Relaxed crystal structures

SrO (P4/mnc), relaxed in r2SCAN:
{"group": "P4/mnc", "cell": {"a": 8.168, "c": 20.622}, "sites": [["Sr", "2b", 0, 0, 0.5], ["Sr", "8h", 0.1016, 0.3028, 0], ["Sr", "4e", 0, 0, 0.1237], ["Sr", "16i", 0.3941, 0.199, 0.1245], ["Sr", "8g", 0.3508, 0.8508, 0.25], ["O", "2a", 0, 0, 0], ["O", "8h", 0.398, 0.1974, 0], ["O", "4e", 0, 0, 0.3775], ["O", "16i", 0.1049, 0.2997, 0.1238], ["O", "8g", 0.1449, 0.6449, 0.25]]}

Sr19O18(O2) (P4/nnc), relaxed in r2SCAN:
{"group": "P4/nnc", "origin": 1, "cell": {"a": 8.108, "c": 20.547}, "sites": [["Sr", "2a", 0, 0, 0], ["Sr", "16k", 0.3796, 0.1801, 0.0627], ["Sr", "4e", 0, 0, 0.3153], ["Sr", "16k", 0.0994, 0.2951, 0.187], ["O", "4e", 0, 0, 0.4626], ["O", "16k", 0.1126, 0.3114, 0.062], ["O", "4e", 0, 0, 0.2005], ["O", "16k", 0.3987, 0.1995, 0.1851]]}

Sr19O18(O2) (P4/n), relaxed in r2SCAN:
{"group": "P4/n", "origin": 2, "cell": {"a": 8.151, "c": 20.686}, "sites": [["Sr", "2c", 0.25, 0.25, 0.1912], ["Sr", "2c", 0.25, 0.25, 0.9431], ["Sr", "2c", 0.25, 0.25, 0.5623], ["Sr", "8g", 0.1414, 0.9448, 0.8117], ["Sr", "8g", 0.8517, 0.0524, 0.9369], ["Sr", "8g", 0.9096, 0.1088, 0.6867], ["Sr", "8g", 0.0502, 0.854, 0.5621], ["O", "2c", 0.25, 0.25, 0.0678], ["O", "2c", 0.25, 0.25, 0.4483], ["O", "2c", 0.25, 0.25, 0.8281], ["O", "2c", 0.25, 0.25, 0.7561], ["O", "8g", 0.8564, 0.0535, 0.8146], ["O", "8g", 0.1488, 0.9501, 0.9378], ["O", "8g", 0.0947, 0.8828, 0.6873], ["O", "8g", 0.9482, 0.1448, 0.5628]]}

SrO (P21/c), relaxed in r2SCAN:
{"group": "P2_1/c", "cell": {"a": 8.169, "b": 8.167, "c": 20.672, "beta": 94.56}, "sites": [["Sr", "2b", 0.5, 0, 0], ["Sr", "4e", 0.6995, 0.4011, 0.0009], ["Sr", "4e", 0.8995, 0.798, 0], ["Sr", "4e", 0.2252, 0.8999, 0.125], ["Sr", "4e", 0.8312, 0.0985, 0.1241], ["Sr", "4e", 0.424, 0.2941, 0.1244], ["Sr", "4e", 0.6189, 0.7009, 0.1245], ["Sr", "4e", 0.0264, 0.506, 0.1244], ["Sr", "4e", 0.8994, 0.7515, 0.25], ["Sr", "4e", 0.6009, 0.0492, 0.2499], ["O", "2c", 0, 0.5, 0], ["O", "4e", 0.1999, 0.9012, 0.0045], ["O", "4e", 0.3997, 0.2978, -0.0001], ["O", "4e", 0.725, 0.3989, 0.1226], ["O", "4e", 0.1191, 0.2009, 0.1238], ["O", "4e", 0.5266, 0.0051, 0.1239], ["O", "4e", 0.33, 0.5991, 0.1242], ["O", "4e", 0.9243, 0.7952, 0.1239], ["O", "4e", 0.1052, 0.5458, 0.2507], ["O", "4e", 0.3947, 0.2548, 0.2499]]}

Sr17O16(O2) (P-6m2), relaxed in r2SCAN:
{"group": "P-6m2", "cell": {"a": 7.121, "c": 28.874}, "sites": [["Sr", "1a", 0, 0, 0], ["Sr", "3j", 0.5001, 0.4999, 0], ["Sr", "2i", "2/3", "1/3", 0.1075], ["Sr", "6n", 0.1666, 0.8334, 0.1074], ["Sr", "2g", 0, 0, 0.2144], ["Sr", "6n", 0.4993, 0.5007, 0.2149], ["Sr", "2i", "2/3", "1/3", 0.3196], ["Sr", "6n", 0.1633, 0.8367, 0.323], ["Sr", "6n", 0.5018, 0.4982, 0.4236], ["O", "2h", "1/3", "2/3", 0.0538], ["O", "6n", 0.8335, 0.1665, 0.0537], ["O", "2h", "1/3", "2/3", 0.1615], ["O", "6n", 0.8329, 0.1671, 0.161], ["O", "2h", "1/3", "2/3", 0.2697], ["O", "6n", 0.8356, 0.1644, 0.2681], ["O", "2h", "1/3", "2/3", 0.3755], ["O", "6n", 0.8221, 0.1779, 0.3753], ["O", "2h", "1/3", "2/3", 0.4742], ["O", "2i", "2/3", "1/3", 0.4744]]}
